Relaxed structures from a DFT study of interstitial H in amorphous In-Ga-Zn oxide (In:Ga:Zn = 2:1:2)

They can include metastable forms and reference structures, such as a clean host or a free molecule. Learned potentials proposed many of the starting structures, and made any amorphous part.

A periodic cell (Ga14HIn28O91Zn28, charge +1), relaxed in HSE06:
162
Lattice="12.7584 0 0 0 12.7584 0 0 0 12.7584" pbc="T T T"
O 3.701 1.776 0.093
Zn 12.348 2.082 0.14
O 3.152 8.402 0.106
O 0.608 9.96 0.082
Zn 4.401 10.098 0.142
Zn 4.562 6.985 0.211
In 0.543 5.549 0.338
O 9.088 0.461 0.393
Zn 10.262 10.53 0.512
In 8.14 5.381 0.604
In 5.768 2.637 0.672
O 10.825 8.519 0.697
Ga 0.714 11.684 0.662
O 9.494 3.86 0.936
In 7.326 9.221 1.139
O 6.121 11.021 1.085
O 1.405 2.606 1.24
O 11.708 11.692 1.301
O 8.174 7.226 1.482
Zn 12.634 8.862 1.539
O 0.953 7.156 1.718
O 1.851 12.596 1.821
O 11.441 1.823 1.851
In 9.111 1.915 1.941
O 4.396 3.4 2.036
O 4.153 6.522 1.96
O 7.059 1.936 2.139
O 12.382 4.834 2.129
O 3.664 10.155 2.082
In 3.134 1.621 2.239
O 9.045 9.999 2.162
In 2.76 8.143 2.263
Zn 10.464 4.49 2.52
Ga 11.356 0.136 2.611
In 9.874 8.054 2.6
Zn 0.127 3.053 2.66
Ga 4.749 5.033 2.816
O 1.041 9.924 2.872
Ga 2.336 11.195 2.85
O 6.626 5.202 2.973
O 6.263 8.811 3.105
In 5.369 10.859 3.079
O 4.423 0.157 3.225
Zn 7.106 7.042 3.238
Zn 12.524 6.552 3.282
O 9.689 0.286 3.408
O 11.72 8.496 3.4
Zn 8.703 11.315 3.449
Zn 6.183 1.07 3.617
O 10.476 6.094 3.561
O 9.378 3.227 3.736
O 6.945 11.971 3.965
O 12.489 12.413 3.989
Zn 7.541 3.989 4.243
O 8.616 7.767 4.332
O 3.057 8.109 4.322
In 12.274 10.265 4.346
O 3.08 2.09 4.353
O 12.525 2.692 4.54
O 3.99 5.066 4.492
O 2.492 11.52 4.623
O 6.306 2.533 5.001
O 0.691 6.235 4.958
O 10.235 10.703 4.956
Ga 3.258 0.375 5.059
Zn 2.705 6.381 5.076
O 4.876 10.241 5.117
Ga 0.131 0.974 5.199
Ga 9.658 6.412 5.233
Zn 6.016 8.638 5.165
In 4.312 3.343 5.548
Zn 0.324 4.393 5.511
Zn 9.798 12.526 5.488
In 10.347 2.987 5.565
O 8.243 5.26 5.627
In 2.876 9.718 5.57
Zn 9.237 9.153 5.672
O 0.687 9.563 5.972
In 6.336 11.537 5.992
Zn 12.712 7.612 6.139
O 7.421 9.736 6.075
O 4.711 0.177 6.223
O 1.634 0.687 6.154
O 11.252 0.931 6.21
O 10.674 7.732 6.202
O 11.283 4.674 6.251
O 8.094 0.006 6.428
O 1.921 3.92 6.536
Zn 7.326 1.942 6.57
O 2.455 6.763 7.015
O 5.573 7.632 6.974
O 8.96 2.781 7.062
O 5.534 4.329 7.088
In 6.933 5.831 7.207
O 8.226 7.497 7.305
Zn 1.804 2.134 7.41
O 3.815 2.385 7.591
H 8.973 6.986 7.726
O 3.014 9.783 7.734
Ga 1.996 5.185 7.846
Ga 4.745 0.803 7.946
Ga 11.675 0.579 8.033
In 7.015 9.096 8.077
In 0.83 9.968 8.059
Zn 11.302 4.909 8.166
In 3.768 7.766 8.22
O 12.72 8.034 8.161
O 6.063 11.152 8.155
O 6.515 1.256 8.334
Zn 10.803 7.946 8.276
O 0.154 1.896 8.373
O 12.418 11.715 8.466
In 8.116 12.256 8.461
Ga 4.653 3.742 8.582
O 9.959 6.22 8.584
O 8.756 10.289 8.576
O 10.03 0.621 8.885
Zn 9.525 2.635 8.861
O 0.483 5.06 8.896
O 3.426 5.017 9.009
O 3.708 0.069 9.244
O 7.344 5.55 9.321
In 4.271 10.81 9.321
O 5.122 8.86 9.463
O 10.931 3.702 9.624
Zn 0.516 6.866 9.642
Ga 8.802 6.58 9.978
O 2.442 7.449 9.955
O 5.42 3.241 10.132
O 1.183 10.156 10.069
In 0.069 2.972 10.163
O 7.664 8.149 10.156
O 10.327 8.236 10.195
In 6.902 1.792 10.38
In 9.201 9.912 10.524
O 7.916 12.562 10.521
In 12.605 11.711 10.582
O 8.812 2.541 10.726
O 1.979 2.368 10.849
Zn 6.274 4.878 10.761
Zn 3.16 5.805 10.772
Ga 5.981 7.99 10.849
In 9.859 0.611 11.168
O 11.838 1.233 11.218
O 5.053 6.402 11.158
In 3.134 0.419 11.288
O 10.688 11.293 11.258
O 4.03 11.222 11.369
Zn 10.233 4.046 11.492
In 1.638 8.748 11.524
O 9.406 5.906 11.642
O 0.128 7.053 11.578
Zn 10.964 7.497 11.852
O 1.232 12.526 11.872
O 6.134 1.075 12.13
O 12.249 3.932 12.068
O 2.427 4.931 12.33
O 8.369 10.316 12.35
Ga 2.423 3.103 12.47
O 6.567 4.374 12.598
O 5.838 8.56 12.573
In 7.321 12.208 12.635

A periodic cell (Ga14HIn28O91Zn28, charge +1), relaxed in r2SCAN:
162
Lattice="12.7584 0 0 0 12.7584 0 0 0 12.7584" pbc="T T T"
Zn 12.432 2.031 0.133
O 3.096 8.404 0.149
O 0.6 9.987 0.08
O 3.757 1.793 0.178
Zn 4.457 6.94 0.225
Zn 4.352 10.108 0.165
In 0.568 5.542 0.33
O 9.14 0.408 0.424
In 8.199 5.448 0.49
Zn 10.261 10.588 0.494
O 10.782 8.543 0.585
In 5.778 2.672 0.713
Ga 0.753 11.699 0.695
O 9.513 3.839 0.843
In 7.303 9.271 1.104
O 6.116 11.083 1.108
O 1.45 2.593 1.264
O 11.736 11.693 1.332
O 8.102 7.259 1.45
Zn 12.596 8.864 1.478
O 0.927 7.166 1.695
O 11.49 1.819 1.859
In 9.139 1.901 1.912
O 1.867 12.607 1.889
O 4.137 6.541 2.013
O 7.085 1.866 2.112
O 4.442 3.42 2.138
O 9.052 10.055 2.141
O 3.688 10.178 2.106
O 12.457 4.789 2.157
In 3.171 1.629 2.3
In 2.725 8.175 2.306
Zn 10.536 4.451 2.382
In 9.842 8.087 2.497
Ga 11.409 0.136 2.651
Zn 0.196 3.023 2.692
Ga 4.745 5.075 2.894
O 1.1 9.858 2.89
Ga 2.347 11.185 2.899
O 6.612 5.241 3.129
O 6.295 8.861 3.136
In 5.399 10.886 3.107
Zn 12.52 6.565 3.235
Zn 7.08 7.083 3.233
O 4.478 0.175 3.305
O 10.454 6.124 3.286
O 11.7 8.509 3.312
O 9.761 0.335 3.498
Zn 8.762 11.342 3.465
Zn 6.27 1.058 3.643
O 9.369 3.256 3.647
O 7.014 11.979 4.008
O 12.557 12.352 4.006
Zn 7.603 4.034 4.288
O 8.645 7.714 4.305
O 3.11 2.102 4.418
O 3.106 8.097 4.368
In 12.3 10.198 4.354
O 12.582 2.599 4.568
O 3.975 5.069 4.575
O 2.515 11.525 4.672
O 0.659 6.241 4.923
O 6.45 2.525 5.001
Ga 9.82 6.342 5.03
O 10.255 10.652 4.96
Ga 3.338 0.367 5.094
Zn 2.668 6.376 5.104
Ga 0.246 0.873 5.237
Zn 6.026 8.656 5.168
O 4.91 10.28 5.164
In 10.487 2.724 5.319
In 4.466 3.32 5.529
Zn 0.204 4.458 5.574
Zn 9.261 9.079 5.64
In 2.906 9.708 5.627
Zn 9.837 12.419 5.584
O 11.027 4.71 5.801
O 8.35 5.318 5.755
O 0.7 9.519 6.003
In 6.399 11.548 6.032
O 10.71 7.657 6.08
O 7.482 9.701 6.102
O 1.727 0.667 6.237
O 11.327 0.845 6.223
Zn 0.037 7.563 6.216
O 4.8 0.254 6.254
O 8.162 0.071 6.476
Zn 7.426 2.017 6.625
O 1.751 3.973 6.61
O 5.578 7.666 6.93
O 5.785 4.299 7.028
O 2.325 6.827 7.022
O 9.168 2.856 7.056
Zn 9.639 4.782 7.245
In 6.943 6.04 7.257
Zn 1.836 2.185 7.414
O 3.865 2.514 7.583
O 3.014 9.761 7.773
Ga 2.055 5.213 7.902
O 8.38 7.506 7.855
Ga 4.786 0.905 7.974
Ga 11.758 0.563 8.069
Zn 10.578 7.657 8.074
In 7.079 9.135 8.147
In 0.786 9.873 8.113
O 12.577 7.96 8.184
O 6.103 11.182 8.178
O 6.579 1.354 8.34
In 3.77 7.708 8.262
O 0.2 1.905 8.407
Ga 4.825 3.864 8.524
O 12.449 11.688 8.491
In 8.123 12.286 8.52
O 8.793 10.348 8.643
O 10.177 5.796 8.71
O 3.713 5.304 8.828
O 10.091 0.628 8.894
Zn 9.692 2.564 8.929
O 3.763 0.118 9.246
H 10.841 4.708 9.307
O 0.942 4.971 9.331
O 7.321 5.492 9.336
In 4.257 10.818 9.311
O 5.145 8.861 9.459
Zn 0.389 6.809 9.638
O 11.014 3.754 9.696
Ga 8.772 6.658 9.77
O 2.388 7.462 9.953
O 5.398 3.292 10.139
O 10.271 8.07 10.062
O 1.24 10.177 10.092
In 0.219 3.078 10.157
In 6.954 1.905 10.404
O 7.651 8.164 10.384
In 9.256 9.806 10.555
In 12.667 11.74 10.62
O 7.934 12.662 10.551
Zn 3.073 5.768 10.685
O 8.905 2.562 10.753
Zn 6.229 4.948 10.808
O 2.095 2.364 10.886
Ga 5.931 8.027 10.924
In 9.911 0.574 11.2
O 11.892 1.224 11.197
O 4.984 6.43 11.185
In 3.218 0.454 11.316
O 10.727 11.257 11.27
O 4.082 11.246 11.38
In 1.599 8.709 11.529
Zn 10.26 4.007 11.597
O 9.437 5.893 11.564
O 0.074 7.039 11.586
Zn 10.879 7.389 11.797
O 1.295 12.57 11.93
O 6.135 1.137 12.117
O 12.307 3.895 12.107
O 2.495 4.95 12.342
O 8.359 10.364 12.333
Ga 2.488 3.12 12.514
O 6.564 4.413 12.629
O 5.735 8.597 12.646
In 7.305 12.25 12.629

A periodic cell (Ga14HIn28O91Zn28, charge +1), relaxed in HSE06:
162
Lattice="12.7584 0 0 0 12.7584 0 0 0 12.7584" pbc="T T T"
Zn 12.413 2.042 0.127
O 0.613 9.972 0.103
O 3.765 1.773 0.157
Zn 4.466 6.977 0.242
O 3.09 8.416 0.157
Zn 4.348 10.119 0.162
In 0.576 5.539 0.331
O 9.132 0.432 0.419
In 8.211 5.453 0.47
Zn 10.269 10.567 0.491
O 10.786 8.533 0.593
In 5.796 2.681 0.716
Ga 0.751 11.689 0.686
O 9.505 3.849 0.854
In 7.302 9.274 1.104
O 6.132 11.089 1.111
O 1.469 2.578 1.275
O 11.736 11.699 1.32
O 8.108 7.254 1.436
Zn 12.602 8.854 1.491
O 0.938 7.159 1.703
O 11.486 1.821 1.859
In 9.136 1.911 1.914
O 1.878 12.59 1.869
O 4.128 6.545 2.021
O 7.092 1.901 2.132
O 4.435 3.425 2.101
O 12.457 4.789 2.142
O 9.043 10.039 2.137
O 3.692 10.177 2.114
In 3.192 1.619 2.284
In 2.725 8.178 2.315
Zn 10.535 4.456 2.39
In 9.845 8.085 2.494
Ga 11.402 0.137 2.637
Zn 0.201 3.024 2.682
Ga 4.728 5.069 2.89
O 1.102 9.865 2.906
Ga 2.351 11.185 2.898
O 6.294 8.862 3.133
In 5.402 10.882 3.104
O 6.584 5.244 3.159
Zn 12.526 6.562 3.237
Zn 7.084 7.08 3.21
O 4.483 0.169 3.286
O 10.458 6.132 3.292
O 11.693 8.52 3.317
O 9.756 0.326 3.479
Zn 8.76 11.339 3.453
Zn 6.273 1.055 3.642
O 9.377 3.25 3.66
O 7.008 11.969 4.012
O 12.543 12.357 3.999
Zn 7.6 4.035 4.294
O 8.646 7.717 4.289
In 12.302 10.205 4.35
O 3.157 2.099 4.404
O 3.086 8.116 4.376
O 12.578 2.605 4.564
O 3.947 5.047 4.562
O 2.527 11.531 4.667
O 0.659 6.252 4.932
O 6.452 2.52 5.018
Ga 9.81 6.353 5.028
O 10.259 10.658 4.951
Ga 3.349 0.372 5.087
Zn 2.675 6.387 5.116
Ga 0.236 0.879 5.222
Zn 6.022 8.671 5.173
O 4.906 10.286 5.162
In 10.501 2.746 5.323
In 4.483 3.326 5.526
Zn 0.21 4.471 5.584
Zn 9.259 9.086 5.623
In 2.9 9.725 5.629
Zn 9.847 12.426 5.577
O 11.03 4.717 5.804
O 8.349 5.336 5.766
O 0.692 9.537 6.006
In 6.397 11.543 6.03
O 10.69 7.66 6.087
O 7.479 9.704 6.107
O 1.724 0.688 6.204
O 11.331 0.857 6.221
Zn 0.009 7.58 6.202
O 4.8 0.239 6.257
O 8.164 0.048 6.485
Zn 7.446 1.992 6.628
O 1.74 3.978 6.634
O 5.58 7.671 6.946
O 9.182 2.853 7.049
O 5.769 4.331 7.02
O 2.362 6.814 7.042
Zn 9.639 4.787 7.239
In 6.937 6.05 7.269
Zn 1.834 2.184 7.402
O 3.884 2.513 7.569
O 3.005 9.77 7.779
Ga 2.075 5.209 7.92
O 8.364 7.511 7.87
Ga 4.793 0.906 7.968
Ga 11.768 0.562 8.068
Zn 10.58 7.644 8.086
In 7.077 9.136 8.14
In 0.777 9.863 8.112
O 12.579 7.952 8.175
O 6.104 11.176 8.172
O 6.583 1.342 8.345
In 3.767 7.728 8.272
O 0.208 1.897 8.421
Ga 4.836 3.86 8.517
O 12.468 11.693 8.486
In 8.124 12.279 8.524
O 10.159 5.794 8.718
O 8.768 10.348 8.664
O 10.099 0.612 8.885
Zn 9.71 2.546 8.924
O 3.719 5.279 8.853
O 3.78 0.119 9.247
H 10.836 4.7 9.305
O 0.95 4.968 9.337
O 7.306 5.508 9.337
In 4.282 10.829 9.305
O 5.147 8.869 9.459
Zn 0.41 6.811 9.639
O 11.021 3.755 9.681
Ga 8.76 6.662 9.769
O 2.401 7.464 9.964
O 5.431 3.285 10.119
O 10.257 8.078 10.07
O 1.145 10.115 10.101
In 0.22 3.083 10.156
In 6.963 1.895 10.406
O 7.647 8.16 10.401
O 7.936 12.661 10.548
In 9.237 9.8 10.56
In 12.638 11.714 10.608
O 8.908 2.55 10.737
Zn 3.082 5.768 10.696
Zn 6.217 4.948 10.811
O 2.07 2.346 10.906
Ga 5.927 8.031 10.924
In 9.906 0.568 11.201
O 11.871 1.224 11.2
O 4.988 6.44 11.204
In 3.178 0.445 11.304
O 10.711 11.252 11.26
O 4.052 11.246 11.363
In 1.591 8.7 11.543
Zn 10.259 4.005 11.584
O 9.44 5.889 11.562
O 0.082 7.032 11.596
Zn 10.885 7.393 11.79
O 1.273 12.53 11.901
O 6.186 1.158 12.139
O 12.307 3.898 12.101
O 2.48 4.93 12.343
O 8.357 10.367 12.335
Ga 2.492 3.104 12.523
O 6.582 4.416 12.632
O 5.739 8.616 12.641
In 7.319 12.252 12.634

A periodic cell (Ga14HIn28O91Zn28, charge +1), relaxed in r2SCAN:
162
Lattice="12.7584 0 0 0 12.7584 0 0 0 12.7584" pbc="T T T"
O 3.674 1.744 0.087
O 3.149 8.402 0.12
Zn 4.559 6.956 0.216
Zn 4.403 10.123 0.154
Zn 12.223 2.389 0.269
In 0.56 5.604 0.328
O 9.073 0.496 0.5
In 8.304 5.452 0.464
Ga 0.598 11.76 0.527
Zn 10.217 10.536 0.594
O 10.765 8.488 0.651
In 5.791 2.738 0.767
O 9.514 3.878 1.037
O 6.112 11.033 1.128
In 7.32 9.198 1.197
O 1.384 2.669 1.257
Zn 12.567 8.88 1.432
O 11.688 11.671 1.385
O 8.158 7.188 1.573
O 0.916 7.204 1.688
O 1.839 12.581 1.661
In 9.153 1.949 1.997
O 11.463 1.89 1.993
O 4.124 6.533 1.971
O 4.353 3.425 2.067
O 3.672 10.156 2.073
In 3.11 1.61 2.207
O 12.43 4.834 2.174
In 2.734 8.164 2.255
O 9.054 9.964 2.251
O 7.09 2.196 2.378
Zn 10.497 4.51 2.563
In 9.866 7.997 2.642
Ga 11.386 0.166 2.666
O 1.027 9.903 2.736
Ga 2.299 11.205 2.744
Zn 0.207 3.09 2.777
Ga 4.671 5.061 2.877
In 5.364 10.857 3.099
O 4.429 0.161 3.203
O 6.509 5.204 3.211
O 6.301 8.791 3.151
Zn 12.559 6.577 3.275
Zn 7.118 6.99 3.33
O 11.721 8.492 3.389
O 9.722 0.308 3.494
Zn 8.742 11.334 3.486
O 10.548 6.082 3.63
Zn 6.15 1.031 3.651
O 9.376 3.256 3.82
Zn 7.406 3.659 3.905
O 6.972 11.986 3.974
O 12.56 12.43 4.01
O 2.999 2.059 4.336
O 3.074 8.107 4.306
In 12.308 10.267 4.294
O 3.836 5.019 4.508
O 8.634 7.613 4.479
O 2.493 11.509 4.529
O 12.54 2.685 4.661
Ga 3.257 0.351 5.043
O 0.67 6.25 4.982
O 10.27 10.693 4.971
O 6.228 2.467 5.05
Zn 2.682 6.415 5.094
O 4.924 10.244 5.129
Zn 6.057 8.624 5.156
Ga 0.183 0.93 5.292
Ga 9.858 6.33 5.362
In 2.921 9.73 5.539
In 10.466 2.877 5.557
In 4.251 3.327 5.585
Zn 0.328 4.436 5.577
Zn 9.821 12.486 5.565
Zn 9.29 9.123 5.653
O 8.376 5.252 5.941
O 0.739 9.559 5.907
In 6.375 11.547 6.008
O 7.488 9.719 6.079
O 4.712 0.168 6.209
O 1.691 0.612 6.229
O 11.182 4.779 6.218
Zn 12.74 7.622 6.177
O 11.291 0.876 6.296
O 10.681 7.771 6.301
H 8.637 4.408 6.416
O 8.121 0.042 6.475
Zn 7.301 1.959 6.591
O 1.902 3.862 6.581
O 5.578 7.655 6.918
O 8.937 2.912 6.995
O 2.484 6.743 7.017
O 5.589 4.342 7.093
In 6.883 5.963 7.338
Zn 1.846 2.07 7.504
O 3.846 2.378 7.615
O 3.097 9.747 7.696
Ga 2.048 5.166 7.868
Ga 4.752 0.755 7.958
O 8.244 7.457 7.969
In 0.901 9.936 8.001
O 0.014 8.027 8.118
In 7.03 9.15 8.08
Ga 11.712 0.449 8.158
Zn 11.346 5.033 8.153
O 6.031 11.21 8.16
In 3.806 7.737 8.25
Zn 10.772 8.136 8.334
O 6.513 1.295 8.363
O 0.217 1.746 8.454
O 12.301 11.502 8.506
In 8.087 12.301 8.538
Ga 4.73 3.73 8.596
O 8.704 10.331 8.684
Zn 9.498 2.61 8.816
O 10.027 0.633 8.922
O 0.529 5.024 8.898
O 3.515 5.039 8.994
O 3.649 0.049 9.22
O 10.489 6.416 9.158
O 10.96 3.664 9.437
O 7.39 5.334 9.362
In 4.21 10.78 9.359
O 5.26 8.849 9.487
Zn 0.444 6.85 9.615
Ga 8.73 6.581 9.708
O 2.478 7.388 9.931
O 1.463 10.101 9.984
In 0.065 2.962 10.168
O 5.371 3.251 10.216
O 10.972 8.943 10.208
In 6.892 1.846 10.451
O 7.887 8.082 10.574
In 9.2 9.931 10.625
In 12.436 11.015 10.631
O 7.882 12.635 10.598
O 8.81 2.632 10.687
Zn 6.279 4.872 10.847
Zn 3.196 5.772 10.77
O 1.984 2.394 10.851
Ga 6.094 8.009 10.935
In 2.913 0.392 11.245
Zn 10.319 4.195 11.237
O 5.098 6.431 11.159
In 9.869 0.713 11.25
O 11.686 1.606 11.403
O 3.989 11.249 11.404
O 10.584 11.439 11.424
O 0.159 7.093 11.547
In 1.688 8.677 11.495
O 9.497 5.973 11.564
O 0.964 12.474 11.647
Zn 10.96 7.558 11.668
O 12.244 4.136 12.01
O 6.245 1.194 12.294
O 2.483 4.951 12.349
O 8.337 10.341 12.446
Ga 2.448 3.117 12.48
O 5.8 8.582 12.643
O 0.445 9.997 12.633
O 6.58 4.486 12.703
In 7.321 12.226 12.692

A periodic cell (Ga14HIn28O91Zn28, charge +1), relaxed in HSE06:
162
Lattice="12.7584 0 0 0 12.7584 0 0 0 12.7584" pbc="T T T"
O 3.685 1.746 0.096
O 3.125 8.427 0.128
Zn 4.544 6.998 0.235
Zn 4.401 10.134 0.155
Zn 12.193 2.374 0.258
In 0.555 5.595 0.328
O 9.07 0.517 0.477
In 8.311 5.442 0.459
Zn 10.238 10.528 0.574
Ga 0.633 11.751 0.579
O 10.776 8.491 0.669
In 5.809 2.74 0.767
O 9.484 3.882 1.077
O 6.133 11.042 1.128
In 7.329 9.208 1.178
O 1.405 2.654 1.276
Zn 12.578 8.882 1.443
O 11.691 11.692 1.368
O 8.172 7.191 1.546
O 0.921 7.202 1.691
O 1.852 12.585 1.711
In 9.149 1.949 1.99
O 11.453 1.887 1.986
O 4.107 6.54 1.982
O 4.368 3.429 2.052
O 3.679 10.156 2.085
In 3.134 1.611 2.214
O 12.426 4.836 2.159
O 9.047 9.958 2.237
In 2.727 8.17 2.265
O 7.091 2.179 2.372
Zn 10.495 4.509 2.577
In 9.868 8.009 2.637
Ga 11.375 0.165 2.659
O 1.024 9.932 2.746
Zn 0.205 3.088 2.757
Ga 2.323 11.206 2.777
Ga 4.663 5.063 2.873
O 6.306 8.793 3.142
In 5.377 10.845 3.095
O 4.431 0.147 3.198
O 6.499 5.206 3.209
Zn 12.559 6.579 3.277
Zn 7.128 6.99 3.291
O 11.717 8.506 3.393
O 9.713 0.303 3.476
Zn 8.739 11.327 3.476
O 10.545 6.095 3.621
Zn 6.15 1.019 3.655
O 9.375 3.245 3.824
Zn 7.398 3.649 3.881
O 6.966 11.97 3.982
O 12.533 12.424 4.012
O 3.061 2.065 4.338
O 3.034 8.13 4.316
In 12.309 10.268 4.302
O 3.838 5.016 4.508
O 8.633 7.62 4.457
O 12.538 2.681 4.643
O 2.503 11.513 4.557
Ga 3.271 0.359 5.048
O 0.674 6.257 4.985
O 10.267 10.693 4.964
O 6.242 2.464 5.052
Zn 2.691 6.423 5.105
O 4.916 10.244 5.126
Zn 6.059 8.638 5.158
Ga 0.174 0.933 5.273
Ga 9.846 6.341 5.344
In 10.468 2.884 5.545
In 4.29 3.338 5.578
Zn 0.333 4.437 5.569
Zn 9.284 9.124 5.647
In 2.915 9.74 5.56
Zn 9.822 12.485 5.56
O 0.726 9.577 5.925
O 8.382 5.278 5.965
In 6.369 11.54 6.008
O 7.481 9.721 6.087
O 4.72 0.161 6.215
O 1.688 0.64 6.195
O 11.193 4.756 6.2
Zn 12.723 7.632 6.171
O 11.292 0.885 6.287
O 10.666 7.759 6.29
H 8.645 4.431 6.419
O 8.117 0.024 6.479
Zn 7.323 1.943 6.589
O 1.893 3.877 6.591
O 5.571 7.663 6.936
O 8.952 2.913 6.98
O 2.512 6.741 7.034
O 5.582 4.37 7.091
In 6.878 5.982 7.35
Zn 1.85 2.083 7.476
O 3.866 2.385 7.593
O 3.07 9.761 7.716
Ga 2.052 5.171 7.877
Ga 4.764 0.768 7.953
O 8.226 7.481 7.98
In 0.864 9.919 8.023
Ga 11.714 0.458 8.141
Zn 11.376 4.976 8.139
O 12.745 8.019 8.118
In 7.014 9.158 8.08
O 6.018 11.203 8.15
In 3.792 7.767 8.261
Zn 10.732 8.038 8.33
O 6.525 1.286 8.366
O 0.242 1.721 8.46
O 12.332 11.532 8.524
In 8.079 12.305 8.54
Ga 4.731 3.737 8.586
O 8.656 10.347 8.706
Zn 9.511 2.589 8.8
O 10.03 0.617 8.904
O 0.532 5.041 8.894
O 3.497 5.008 9.016
O 10.416 6.3 9.109
O 3.684 0.064 9.233
O 11.009 3.597 9.426
O 7.34 5.376 9.369
In 4.234 10.799 9.353
O 5.246 8.857 9.49
Zn 0.448 6.854 9.62
Ga 8.701 6.594 9.712
O 2.47 7.401 9.942
O 1.399 10.082 10.003
In 0.08 2.898 10.187
O 5.392 3.242 10.191
O 10.839 8.803 10.188
In 6.905 1.851 10.45
O 7.857 8.073 10.593
In 9.197 9.921 10.616
O 7.886 12.646 10.595
O 8.817 2.616 10.657
In 12.511 11.175 10.653
Zn 3.181 5.775 10.775
O 1.994 2.382 10.872
Zn 6.242 4.877 10.854
Ga 6.071 8.008 10.937
In 9.867 0.705 11.233
Zn 10.357 4.252 11.156
O 5.074 6.44 11.187
In 2.974 0.41 11.258
O 11.714 1.525 11.398
O 4.005 11.258 11.389
O 10.612 11.419 11.375
In 1.656 8.678 11.511
O 9.491 5.964 11.57
O 0.151 7.084 11.562
Zn 10.939 7.55 11.695
O 1.047 12.488 11.713
O 12.247 4.107 12.004
O 6.257 1.203 12.289
O 2.457 4.94 12.353
O 8.354 10.358 12.435
Ga 2.443 3.11 12.5
O 5.796 8.601 12.642
O 6.602 4.472 12.695
O 0.455 10.015 12.651
In 7.33 12.235 12.685

A periodic cell (Ga14HIn28O91Zn28, charge -1), relaxed in r2SCAN:
162
Lattice="12.7584 0 0 0 12.7584 0 0 0 12.7584" pbc="T T T"
O 3.712 1.811 0.118
O 3.09 8.37 0.057
Zn 11.207 2.923 0.226
Zn 4.472 6.896 0.19
Zn 4.351 10.133 0.15
In 0.547 5.644 0.305
In 8.364 5.383 0.43
O 9.051 0.408 0.504
Zn 10.18 10.624 0.531
Ga 0.591 11.91 0.467
O 10.832 8.624 0.641
In 5.788 2.706 0.687
O 9.544 3.773 1.05
O 6.093 11.01 1.135
In 7.282 9.19 1.155
O 11.687 11.725 1.314
O 1.599 2.836 1.448
Zn 12.628 8.979 1.424
O 8.19 7.184 1.487
O 1.829 12.651 1.64
O 0.884 7.218 1.683
O 11.345 1.93 1.985
O 4.113 6.504 1.966
O 3.626 10.165 2.047
In 9.027 1.844 2.092
O 4.459 3.442 2.077
O 12.317 4.826 2.078
O 6.996 1.919 2.198
In 2.724 8.156 2.207
O 9.023 10.004 2.196
In 3.18 1.681 2.265
Ga 11.368 0.196 2.615
Zn 0.145 3.043 2.631
In 9.867 8.062 2.564
Zn 10.439 4.437 2.67
Ga 2.248 11.239 2.695
O 1.021 9.903 2.805
Ga 4.747 5.058 2.885
O 6.592 5.223 3.138
O 6.259 8.788 3.116
In 5.328 10.861 3.091
O 4.419 0.162 3.203
Zn 12.499 6.56 3.234
Zn 7.116 7.027 3.253
O 11.704 8.493 3.368
O 9.712 0.262 3.497
Zn 8.696 11.31 3.491
O 10.467 6.106 3.55
Zn 6.141 1.059 3.684
O 9.316 3.213 3.834
O 6.94 11.959 3.988
O 12.525 12.418 3.965
O 3.076 8.06 4.246
Zn 7.51 4.006 4.349
In 12.259 10.261 4.311
O 3.054 2.085 4.373
O 8.608 7.767 4.364
O 3.957 5.024 4.546
O 2.479 11.524 4.485
O 12.532 2.643 4.554
O 0.685 6.184 4.896
Ga 3.251 0.354 5.03
O 6.289 2.535 5.016
Zn 2.688 6.363 5.024
O 10.229 10.694 4.994
O 4.889 10.198 5.101
Ga 0.179 0.935 5.232
Ga 9.688 6.39 5.228
Zn 6.039 8.592 5.164
In 2.845 9.702 5.433
Zn 0.407 4.33 5.472
In 10.405 2.898 5.591
In 4.291 3.299 5.631
Zn 9.801 12.511 5.563
O 8.296 5.276 5.697
Zn 9.243 9.148 5.678
O 0.681 9.498 5.883
In 6.324 11.509 6.015
O 4.739 0.226 6.128
O 11.312 4.673 6.144
Zn 12.725 7.554 6.105
O 7.414 9.678 6.147
O 1.673 0.612 6.19
O 10.674 7.699 6.159
O 11.322 0.857 6.283
O 8.079 0.025 6.428
Zn 7.29 2.013 6.596
O 1.938 3.78 6.569
O 2.477 6.699 6.946
O 5.686 7.564 6.988
O 8.985 2.745 7.062
O 5.693 4.27 7.133
In 7.104 5.831 7.33
O 3.051 9.654 7.522
Zn 1.92 1.972 7.571
O 3.909 2.3 7.626
Ga 2.061 5.122 7.816
O 8.47 7.439 7.869
Ga 4.835 0.566 7.968
Zn 11.525 4.766 8.027
In 0.919 9.816 8.019
Ga 11.758 0.38 8.103
O 12.657 7.976 8.077
In 7.035 8.991 8.141
O 5.79 11.487 8.147
In 3.797 7.712 8.161
Zn 10.642 7.794 8.159
O 6.539 1.34 8.355
O 12.384 11.442 8.439
In 8.051 12.368 8.489
O 0.331 1.558 8.576
Ga 4.747 3.675 8.594
O 8.564 10.387 8.587
O 0.568 5.048 8.847
O 10.097 0.514 8.927
Zn 9.533 2.531 8.857
O 3.537 5.019 8.935
O 10.494 6.019 9.09
O 3.571 0.12 9.23
O 11.13 3.436 9.391
O 7.465 5.495 9.414
O 5.071 8.924 9.432
In 3.966 10.794 9.395
Zn 0.41 6.827 9.582
Ga 8.804 6.806 9.762
O 2.41 7.384 9.861
O 1.919 10.25 9.869
O 10.156 8.334 10.077
O 5.396 3.294 10.235
O 7.543 8.252 10.281
H 12.435 9.3 10.296
In 6.867 1.82 10.413
In 0.036 2.617 10.379
In 9.071 10.029 10.53
O 8.778 2.481 10.631
In 12.603 11.092 10.568
O 7.886 12.507 10.58
Zn 10.702 4.83 10.709
Zn 3.123 5.75 10.691
Zn 6.309 4.93 10.806
O 2.019 2.425 10.937
Ga 5.857 8.062 10.893
O 5.009 6.413 11.132
In 9.833 0.615 11.226
In 3.026 0.465 11.285
O 10.624 11.329 11.314
In 1.649 8.747 11.392
O 0.107 7.126 11.527
O 4.093 11.366 11.473
O 9.481 6.108 11.583
O 0.992 12.571 11.558
O 11.575 1.557 11.706
Zn 10.954 7.689 11.723
O 12.195 4.253 11.907
O 6.152 1.127 12.187
O 2.46 4.999 12.331
O 8.309 10.319 12.412
Ga 2.431 3.164 12.575
O 5.723 8.565 12.641
O 6.635 4.455 12.65
O 0.646 10.109 12.702
In 7.259 12.217 12.684
